Relaxed surfaces of Cu3AsS4 (P-43m)

Miller indices refer to the conventional cell with roughly a = 5.3 Å. A slab's termination, or an adsorbate's site, needn't be the most stable one. Unless it was free, the lattice is the bulk crystal's, which may come from another functional.

A (110) slab (3 As, 9 Cu and 12 S atoms), relaxed in RPBE with the first 12 atoms held:
24
Lattice="5.3877 0 0 0 7.6194 0 0 0 23.6968" pbc="T T F"
S 1.456 3.81 5.748
S 1.191 0 5.896
Cu 2.315 1.902 6.352
Cu 2.315 5.718 6.352
Cu 0.135 3.81 7.571
S 4.044 1.989 7.747
S 4.044 5.631 7.747
As 5.356 0 7.794
S 1.37 3.81 9.63
S 1.37 0 9.695
Cu 2.694 1.905 9.662
Cu 2.694 5.715 9.662
As 0.012 3.81 11.534
Cu 5.348 0 11.563
S 4.007 1.884 11.57
S 4.007 5.736 11.57
S 1.316 0 13.429
S 1.363 3.81 13.443
Cu 2.696 1.859 13.523
Cu 2.696 5.76 13.523
Cu 4.987 3.81 14.92
S 4.046 1.802 15.4
S 4.046 5.818 15.4
As 0.094 0 15.483

A (110) slab (3 As, 9 Cu and 12 S atoms), relaxed in RPBE with the first 12 atoms held:
24
Lattice="5.3877 0 0 0 7.6194 0 0 0 23.6968" pbc="T T F"
As 0.103 0 5.708
S 4.055 1.802 5.792
S 4.055 5.817 5.792
Cu 4.997 3.81 6.265
Cu 2.711 1.86 7.673
S 1.377 3.81 7.736
Cu 2.711 5.759 7.673
S 1.33 0 7.756
Cu 0 0 9.63
S 4.018 1.872 9.63
As 0 3.81 9.63
S 4.018 5.747 9.63
S 1.41 0 11.48
Cu 2.712 1.932 11.535
Cu 2.712 5.688 11.535
S 1.311 3.81 11.557
As 5.36 0 13.367
S 4.038 1.993 13.451
S 4.038 5.627 13.451
Cu 0.115 3.81 13.652
Cu 2.304 1.899 14.836
Cu 2.304 5.721 14.836
S 1.172 0 15.275
S 1.461 3.81 15.452

A (110) slab with H added as an adsorbate (6 As, 18 Cu, 1 H and 24 S atoms), relaxed in RPBE with the first 24 atoms held:
49
Lattice="5.3877 7.6194 0 -5.3877 7.6194 0 0 0 23.6968" pbc="T T F"
As -5.285 7.619 5.708
As 0.103 7.619 5.708
S -1.332 5.817 5.792
S 4.055 5.817 5.792
S -1.332 9.422 5.792
S 4.055 9.422 5.792
Cu -0.391 3.81 6.265
Cu -0.391 11.429 6.265
S 1.377 3.81 7.736
Cu -2.677 5.759 7.673
Cu 2.711 5.759 7.673
Cu -2.677 9.48 7.673
Cu 2.711 9.48 7.673
S 1.377 11.429 7.736
S -4.058 7.619 7.756
S 1.33 7.619 7.756
Cu 0 0 9.63
As 0 3.81 9.63
S -1.37 5.747 9.63
S 4.018 5.747 9.63
Cu 0 7.619 9.63
S -1.37 9.492 9.63
S 4.018 9.492 9.63
As 0 11.429 9.63
S 1.371 3.81 11.525
Cu -2.667 5.678 11.541
Cu 2.703 5.729 11.545
S -3.984 7.603 11.493
S 1.402 7.637 11.494
Cu -2.685 9.511 11.546
Cu 2.721 9.561 11.541
S 1.321 11.429 11.54
As -0.027 7.605 13.391
As 5.362 7.633 13.389
S -1.285 9.605 13.412
S -1.284 13.254 13.41
S -1.377 2.011 13.478
Cu 0.058 3.81 13.45
S -1.377 5.607 13.478
Cu 0.157 11.429 13.687
Cu 2.398 5.852 14.802
Cu -2.99 9.386 14.804
Cu -3.099 5.728 14.862
Cu 2.29 9.509 14.863
S 1.562 3.811 15.31
S -4.245 7.614 15.332
S 1.144 7.624 15.333
S 1.476 11.429 15.497
H 0.646 3.81 16.313

A (110) slab with H added as an adsorbate (6 As, 18 Cu, 1 H and 24 S atoms), relaxed in RPBE with the first 24 atoms held:
49
Lattice="5.3877 7.6194 0 -5.3877 7.6194 0 0 0 23.6968" pbc="T T F"
S 1.456 3.81 5.748
S 1.456 11.429 5.748
S -4.197 7.619 5.896
S 1.191 7.619 5.896
Cu -3.072 5.718 6.352
Cu 2.315 5.718 6.352
Cu -3.072 9.521 6.352
Cu 2.315 9.521 6.352
Cu 0.135 3.81 7.571
Cu 0.135 11.429 7.571
S -1.343 1.989 7.747
S -1.343 5.631 7.747
S -1.343 9.608 7.747
S -1.343 13.25 7.747
As -0.031 7.619 7.794
As 5.356 7.619 7.794
S 1.37 3.81 9.63
S 1.37 11.429 9.63
Cu -2.694 5.715 9.662
Cu 2.694 5.715 9.662
S -4.018 7.619 9.695
S 1.37 7.619 9.695
Cu -2.694 9.524 9.662
Cu 2.694 9.524 9.662
As 0.014 3.809 11.533
As 0.019 11.437 11.53
S -1.373 5.736 11.564
S 4.008 5.738 11.571
Cu -0.034 7.609 11.553
Cu 5.347 7.619 11.571
S -1.367 9.499 11.567
S 4.005 9.494 11.569
S 1.373 3.837 13.441
S 1.334 7.604 13.436
Cu -2.758 9.49 13.445
S 1.39 11.433 13.422
Cu -2.657 5.774 13.514
S -4.09 7.612 13.454
Cu 2.743 9.483 13.539
Cu 2.765 5.747 13.557
Cu -0.379 3.777 14.901
Cu -0.312 11.662 14.9
S -1.164 9.521 15.217
S -1.293 5.804 15.413
S 4.013 5.889 15.514
As 0.263 7.422 15.478
As -5.287 7.671 15.512
S 4.028 9.449 15.456
H -1.805 9.377 16.405

A (110) slab with Cl added as an adsorbate (6 As, 1 Cl, 18 Cu and 24 S atoms), relaxed in RPBE with the first 24 atoms held:
49
Lattice="5.3877 7.6194 0 -5.3877 7.6194 0 0 0 23.6968" pbc="T T F"
S 1.456 3.81 5.748
S 1.456 11.429 5.748
S -4.197 7.619 5.896
S 1.191 7.619 5.896
Cu -3.072 5.718 6.352
Cu 2.315 5.718 6.352
Cu -3.072 9.521 6.352
Cu 2.315 9.521 6.352
Cu 0.135 3.81 7.571
Cu 0.135 11.429 7.571
S -1.343 1.989 7.747
S -1.343 5.631 7.747
S -1.343 9.608 7.747
S -1.343 13.25 7.747
As -0.031 7.619 7.794
As 5.356 7.619 7.794
S 1.37 3.81 9.63
S 1.37 11.429 9.63
Cu -2.694 5.715 9.662
Cu 2.694 5.715 9.662
S -4.018 7.619 9.695
S 1.37 7.619 9.695
Cu -2.694 9.524 9.662
Cu 2.694 9.524 9.662
As 0.01 3.813 11.532
As 0.01 11.425 11.532
S -1.373 5.734 11.572
S 4.005 5.752 11.561
Cu -0.012 7.619 11.574
Cu 5.353 7.619 11.555
S -1.373 9.505 11.572
S 4.005 9.487 11.561
S 1.371 3.837 13.428
S -4.053 7.619 13.404
S 1.371 11.402 13.428
Cu -2.696 5.726 13.527
Cu 2.76 5.761 13.536
S 1.347 7.619 13.462
Cu -2.696 9.513 13.527
Cu 2.76 9.477 13.536
Cu -0.384 3.798 14.896
Cu -0.384 11.441 14.896
As -0.178 7.619 15.26
S 4.085 5.819 15.419
S 4.085 9.42 15.419
S -1.424 5.709 15.468
As -5.238 7.619 15.459
S -1.424 9.53 15.468
Cl 1.032 7.619 17.11

A (110) slab with Cl added as an adsorbate (6 As, 1 Cl, 18 Cu and 24 S atoms), relaxed in RPBE with the first 24 atoms held:
49
Lattice="5.3877 7.6194 0 -5.3877 7.6194 0 0 0 23.6968" pbc="T T F"
As -5.285 7.619 5.708
As 0.103 7.619 5.708
S -1.332 5.817 5.792
S 4.055 5.817 5.792
S -1.332 9.422 5.792
S 4.055 9.422 5.792
Cu -0.391 3.81 6.265
Cu -0.391 11.429 6.265
S 1.377 3.81 7.736
Cu -2.677 5.759 7.673
Cu 2.711 5.759 7.673
Cu -2.677 9.48 7.673
Cu 2.711 9.48 7.673
S 1.377 11.429 7.736
S -4.058 7.619 7.756
S 1.33 7.619 7.756
Cu 0 0 9.63
As 0 3.81 9.63
S -1.37 5.747 9.63
S 4.018 5.747 9.63
Cu 0 7.619 9.63
S -1.37 9.492 9.63
S 4.018 9.492 9.63
As 0 11.429 9.63
S 1.368 3.81 11.54
Cu -2.663 5.681 11.541
Cu 2.699 5.728 11.539
S -3.987 7.602 11.495
S 1.401 7.637 11.495
Cu -2.689 9.511 11.539
Cu 2.725 9.558 11.541
S 1.319 11.429 11.545
As -0.026 7.604 13.395
As 5.362 7.635 13.395
S -1.299 9.617 13.41
S -1.299 13.241 13.41
S -1.365 2.015 13.472
Cu 0.109 3.81 13.501
S -1.365 5.604 13.472
Cu 0.155 11.429 13.671
Cu 2.388 5.812 14.808
Cu -3 9.427 14.808
Cu -3.082 5.737 14.866
Cu 2.305 9.502 14.866
S 1.547 3.81 15.348
S -4.236 7.622 15.327
S 1.152 7.616 15.327
S 1.483 11.429 15.468
Cl 0.273 3.81 17.047

A (110) slab (6 As, 18 Cu and 24 S atoms), relaxed in RPBE with the first 24 atoms held:
48
Lattice="5.3877 7.6194 0 -5.3877 7.6194 0 0 0 23.6968" pbc="T T F"
S 1.456 3.81 5.748
S 1.456 11.429 5.748
S -4.197 7.619 5.896
S 1.191 7.619 5.896
Cu -3.072 5.718 6.352
Cu 2.315 5.718 6.352
Cu -3.072 9.521 6.352
Cu 2.315 9.521 6.352
Cu 0.135 3.81 7.571
Cu 0.135 11.429 7.571
S -1.343 1.989 7.747
S -1.343 5.631 7.747
S -1.343 9.608 7.747
S -1.343 13.25 7.747
As -0.031 7.619 7.794
As 5.356 7.619 7.794
S 1.37 3.81 9.63
S 1.37 11.429 9.63
Cu -2.694 5.715 9.662
Cu 2.694 5.715 9.662
S -4.018 7.619 9.695
S 1.37 7.619 9.695
Cu -2.694 9.524 9.662
Cu 2.694 9.524 9.662
As 0.01 3.809 11.533
As 0.01 11.43 11.533
S -1.382 5.741 11.57
S 4.004 5.741 11.569
Cu -0.036 7.619 11.561
Cu 5.349 7.619 11.562
S -1.382 9.498 11.57
S 4.004 9.497 11.569
S 1.362 3.811 13.437
S -4.072 7.619 13.429
S 1.314 7.619 13.429
S 1.362 11.428 13.437
Cu -2.694 5.758 13.516
Cu 2.699 5.763 13.517
Cu -2.694 9.48 13.516
Cu 2.699 9.476 13.517
Cu -0.399 3.809 14.92
Cu -0.399 11.43 14.92
S -1.342 5.816 15.392
S 4.046 5.816 15.395
S -1.342 9.422 15.392
S 4.046 9.423 15.395
As -5.297 7.619 15.476
As 0.088 7.619 15.477
